Relaxed structures: I4/mmm Gd2BiO2(103) on Fm-3m MgO(100)

3 cells of Gd2BiO2(103) on 12 of MgO(100), with [33-1] along [01-5]; the film is strained by +1.6% and −0.5% in the plane and −0.9% along its normal. The learned potential PET-MAD placed the film on the substrate, for up to three pairs of terminations. DFT then relaxed up to 6 Å on each side of the interface, with the rest of the substrate held and the rest of the film rigid, and the same atoms of each slab alone.

The interface (12 Bi, 24 Gd, 108 Mg and 132 O atoms), relaxed in r2SCAN+rVV10:
276
Lattice="5.9181 8.8772 0 -5.9181 8.8772 0 0 0 43.2" pbc="T T F"
Mg -0.003 2.959 7.106
O -1.482 4.438 7.09
O 1.477 4.438 7.09
Mg -2.962 5.918 7.106
Mg -0.003 5.918 7.106
Mg 2.956 5.918 7.106
O -4.441 7.398 7.09
O -1.482 7.398 7.09
O 1.477 7.398 7.09
O 4.436 7.397 7.09
Mg -2.962 8.877 7.106
Mg -0.003 8.877 7.106
Mg 2.956 8.877 7.106
Mg 5.915 8.877 7.106
O -4.441 10.357 7.09
O -1.482 10.357 7.09
O 1.477 10.357 7.09
O 4.436 10.357 7.09
Mg -2.962 11.836 7.106
Mg -0.003 11.836 7.106
Mg 2.956 11.836 7.106
O -1.482 13.316 7.09
O 1.477 13.316 7.09
Mg -0.003 14.795 7.106
O -0.003 2.959 9.213
Mg -1.482 4.439 9.195
Mg 1.477 4.439 9.195
O -2.962 5.918 9.213
O -0.003 5.918 9.213
O 2.956 5.918 9.213
Mg -4.441 7.398 9.195
Mg -1.482 7.398 9.195
Mg 1.477 7.397 9.195
Mg 4.436 7.397 9.195
O -2.962 8.877 9.213
O -0.003 8.877 9.213
O 2.956 8.877 9.213
O 5.915 8.877 9.213
Mg -4.441 10.357 9.195
Mg -1.482 10.357 9.195
Mg 1.477 10.357 9.195
Mg 4.436 10.357 9.195
O -2.962 11.836 9.213
O -0.003 11.836 9.213
O 2.956 11.836 9.213
Mg -1.482 13.316 9.195
Mg 1.477 13.316 9.195
O -0.003 14.795 9.213
Mg -0.002 2.959 11.289
O -1.481 4.438 11.307
O 1.478 4.438 11.307
Mg -2.961 5.918 11.289
Mg -0.002 5.918 11.289
Mg 2.957 5.918 11.289
O -4.44 7.397 11.307
O -1.481 7.397 11.307
O 1.478 7.397 11.307
O 4.437 7.397 11.307
Mg -2.961 8.877 11.289
Mg -0.002 8.877 11.289
Mg 2.957 8.877 11.289
Mg 5.916 8.877 11.289
O -4.44 10.356 11.307
O -1.481 10.356 11.307
O 1.478 10.356 11.307
O 4.437 10.356 11.307
Mg -2.961 11.836 11.289
Mg -0.002 11.836 11.289
Mg 2.957 11.836 11.289
O -1.481 13.315 11.307
O 1.478 13.315 11.307
Mg -0.002 14.795 11.289
O 0 0 13.389
O 0 2.959 13.389
Mg -1.48 4.439 13.389
Mg 1.479 4.439 13.389
O -2.959 5.918 13.389
O 0 5.918 13.389
O 2.959 5.918 13.389
Mg -4.439 7.398 13.389
Mg -1.479 7.398 13.389
Mg 1.479 7.398 13.389
Mg 4.439 7.398 13.389
O -2.959 8.877 13.389
O 0 8.877 13.389
O 2.959 8.877 13.389
Mg -4.439 10.357 13.389
Mg -1.48 10.357 13.389
Mg 1.479 10.357 13.389
Mg 4.439 10.357 13.389
O -2.959 11.836 13.389
O 0 11.836 13.389
O 2.959 11.836 13.389
Mg -1.48 13.316 13.389
Mg 1.479 13.316 13.389
O 0 14.795 13.389
Mg 0 0 15.482
Mg 0 2.959 15.482
O -1.48 4.439 15.482
O 1.479 4.439 15.482
Mg -2.959 5.918 15.482
Mg 0 5.918 15.482
Mg 2.959 5.918 15.482
O -4.439 7.398 15.482
O -1.479 7.398 15.482
O 1.479 7.398 15.482
O 4.439 7.398 15.482
Mg -2.959 8.877 15.482
Mg 0 8.877 15.482
Mg 2.959 8.877 15.482
O -4.439 10.357 15.482
O -1.48 10.357 15.482
O 1.479 10.357 15.482
O 4.439 10.357 15.482
Mg -2.959 11.836 15.482
Mg 0 11.836 15.482
Mg 2.959 11.836 15.482
O -1.48 13.316 15.482
O 1.479 13.316 15.482
Mg 0 14.795 15.482
O 0 0 17.574
O 0 2.959 17.574
Mg -1.48 4.439 17.574
Mg 1.479 4.439 17.574
O -2.959 5.918 17.574
O 0 5.918 17.574
O 2.959 5.918 17.574
Mg -4.439 7.398 17.574
Mg -1.479 7.398 17.574
Mg 1.479 7.398 17.574
Mg 4.439 7.398 17.574
O -2.959 8.877 17.574
O 0 8.877 17.574
O 2.959 8.877 17.574
Mg -4.439 10.357 17.574
Mg -1.48 10.357 17.574
Mg 1.479 10.357 17.574
Mg 4.439 10.357 17.574
O -2.959 11.836 17.574
O 0 11.836 17.574
O 2.959 11.836 17.574
Mg -1.48 13.316 17.574
Mg 1.479 13.316 17.574
O 0 14.795 17.574
O -1.483 7.41 19.645
Mg 0.005 2.948 19.669
O -1.482 4.424 19.658
O 1.486 4.426 19.675
Mg -2.971 5.914 19.66
Mg 0.008 5.917 19.651
Mg 2.967 5.906 19.684
O -4.448 7.397 19.671
O 1.489 7.404 19.661
O 4.441 7.39 19.686
Mg -2.96 8.893 19.668
Mg 0.001 8.899 19.668
Mg 2.958 8.879 19.674
O -4.434 10.362 19.674
O -1.478 10.382 19.689
O 1.476 10.37 19.682
O 4.437 10.352 19.672
Mg -2.955 11.841 19.686
Mg -0.001 11.844 19.69
Mg 2.952 11.829 19.676
O -1.477 13.306 19.699
O 1.474 13.303 19.687
Mg -0.003 14.78 19.691
Mg 0.001 17.751 19.676
Mg -1.479 4.449 21.72
O -2.971 5.916 21.712
O 0.007 5.926 21.68
Mg -1.482 7.401 21.691
Mg 1.485 7.392 21.736
O -2.958 8.915 21.745
O -0.001 8.924 21.737
O 0.005 0.01 21.778
O 0.003 2.912 21.775
Mg 1.473 4.446 21.79
O 2.963 5.891 21.788
Mg -4.444 7.383 21.762
Mg 4.44 7.375 21.787
O 2.953 8.894 21.773
Mg 4.435 10.324 21.768
Mg -4.432 10.35 21.786
Mg -1.48 10.397 21.828
Mg 1.479 10.368 21.81
O 2.958 11.805 21.81
Mg 1.494 13.319 21.826
O 0.003 14.757 21.82
O -2.964 11.842 21.868
O 0.007 11.855 21.894
Mg -1.483 13.316 21.854
O -1.447 4.48 23.7
O -1.471 7.416 23.698
Mg -0.053 2.974 23.822
Mg -2.888 5.963 23.823
Mg -0.043 5.961 23.763
O -4.392 7.4 23.798
O 1.428 7.401 23.765
O 4.43 7.396 23.795
Mg -2.926 8.819 23.786
Mg -0.023 8.822 23.766
O 1.359 4.477 23.887
Mg 2.905 5.968 23.945
Mg 2.927 8.801 23.875
Mg 3.073 11.871 23.911
Mg 0.015 17.678 23.888
O 1.624 13.352 24.041
Mg 0.029 14.852 23.989
O -4.441 10.291 24.068
O -1.481 10.321 24.052
O 1.476 10.297 24.069
O 4.444 10.291 24.061
Mg -3.063 11.882 24.054
Mg 0.058 11.868 24.076
O -1.515 13.341 24.162
O -1.671 3.419 26.119
O -3.561 12.2 26.09
O 0.302 12.163 26.089
Gd -1.617 13.035 26.705
Gd 0.377 4.206 26.832
Gd -3.622 10.104 26.77
Gd 0.348 10.078 26.788
Gd 4.276 10.193 26.771
Gd 2.237 13.083 26.769
Bi -1.622 6.98 26.945
Bi 2.697 7.103 26.886
Bi 0.033 15.98 26.921
O 0.347 2.096 27.461
O -1.635 10.882 27.467
O 2.289 10.964 27.475
O -3.628 9.69 28.961
O 0.351 9.687 28.969
O 4.286 9.757 28.995
Gd 0.339 1.673 29.718
Gd -3.611 7.58 29.727
Gd 0.338 7.576 29.73
Gd -1.639 10.52 29.68
Gd 2.309 10.553 29.715
Bi 2.336 4.523 29.832
Bi -1.635 4.57 29.79
Gd 4.285 7.635 29.755
Bi 0.31 13.401 29.835
O -1.636 8.426 30.451
O 2.302 8.448 30.462
O -5.572 8.452 30.467
O -3.608 7.213 31.951
O 0.337 7.213 31.951
O 4.283 7.213 31.951
Gd 0.338 5.118 32.606
Bi -3.609 11.092 32.598
Bi 0.336 11.092 32.598
Bi 4.282 11.092 32.598
Gd -1.635 13.995 32.606
Gd 2.31 13.995 32.606
Gd -1.636 8.021 32.671
Gd 2.309 8.021 32.671
Gd 0.337 16.898 32.671
O -1.635 5.903 33.33
O 2.31 5.903 33.33
O 0.337 14.78 33.33
O 0.337 4.779 34.849
O -1.635 13.657 34.849
O 2.31 13.657 34.849
Gd -1.636 5.564 35.462
Gd 2.31 5.564 35.462
Bi -3.616 8.675 35.477
Bi 0.329 8.675 35.477
Bi 4.275 8.675 35.477
Gd 0.337 14.441 35.462
Gd 0.335 2.722 35.592
Gd -1.638 11.599 35.592
Gd 2.308 11.599 35.592
O -1.635 3.513 36.265
O 2.311 3.513 36.265
O 0.338 12.39 36.265

The strained slab of I4/mmm Gd2BiO2(103) alone (12 Bi, 24 Gd and 24 O atoms), relaxed in r2SCAN+rVV10:
60
Lattice="5.9181 8.8772 0 -5.9181 8.8772 0 0 0 24" pbc="T T F"
O -1.637 3.274 6.847
O -3.586 12.153 6.849
O 0.347 12.19 6.859
Gd 0.347 4.08 7.521
Bi -1.281 7.086 7.522
Bi 1.966 7.086 7.519
Gd 4.275 10.061 7.648
Gd -1.618 12.997 7.557
Gd 2.313 12.996 7.556
Gd -3.579 10.062 7.65
Gd 0.347 10.1 7.683
Bi 0.355 15.853 7.745
O 0.347 1.981 8.273
O -1.631 10.921 8.32
O 2.326 10.92 8.319
O -3.591 9.697 9.806
O 0.348 9.742 9.849
O 4.287 9.694 9.804
Gd 0.347 1.637 10.528
Gd -3.6 7.554 10.511
Gd 0.348 7.583 10.516
Gd 4.297 7.552 10.511
Bi -1.595 4.533 10.572
Bi 2.292 4.531 10.576
Gd -1.63 10.536 10.567
Gd 2.327 10.535 10.566
Bi 0.35 13.428 10.574
O -1.631 8.414 11.25
O 2.328 8.413 11.249
O -5.57 8.41 11.254
O -3.596 7.183 12.738
O 0.349 7.183 12.738
O 4.294 7.183 12.738
Gd 0.349 5.088 13.392
Bi -3.597 11.062 13.384
Bi 0.348 11.062 13.384
Bi 4.294 11.062 13.384
Gd -1.623 13.965 13.392
Gd 2.322 13.965 13.392
Gd -1.624 7.991 13.457
Gd 2.321 7.991 13.457
Gd 0.348 16.868 13.457
O -1.624 5.873 14.116
O 2.322 5.873 14.116
O 0.349 14.75 14.116
O 0.349 4.749 15.635
O -1.624 13.627 15.635
O 2.322 13.627 15.635
Gd -1.624 5.534 16.248
Gd 2.321 5.534 16.248
Gd 0.349 14.411 16.248
Bi -3.605 8.645 16.263
Bi 0.341 8.645 16.263
Bi 4.286 8.645 16.263
Gd 0.347 2.692 16.378
Gd -1.626 11.569 16.378
Gd 2.319 11.569 16.378
O -1.623 3.483 17.051
O 2.323 3.483 17.051
O 0.35 12.36 17.051
